Relaxed crystal structures

Fe8Al3 (C2/m), relaxed in r2SCAN:
{"group": "C2/m", "cell": {"a": 11.997, "b": 4.118, "c": 6.223, "beta": 118.63}, "sites": [["Fe", "4i", 0.0868, 0, 0.4579], ["Fe", "4i", 0.1823, 0, 0.8978], ["Fe", "4i", 0.361, 0, 0.824], ["Fe", "4i", 0.4636, 0, 0.2694], ["Al", "4i", 0.2793, 0, 0.3609], ["Al", "2a", 0, 0, 0]]}
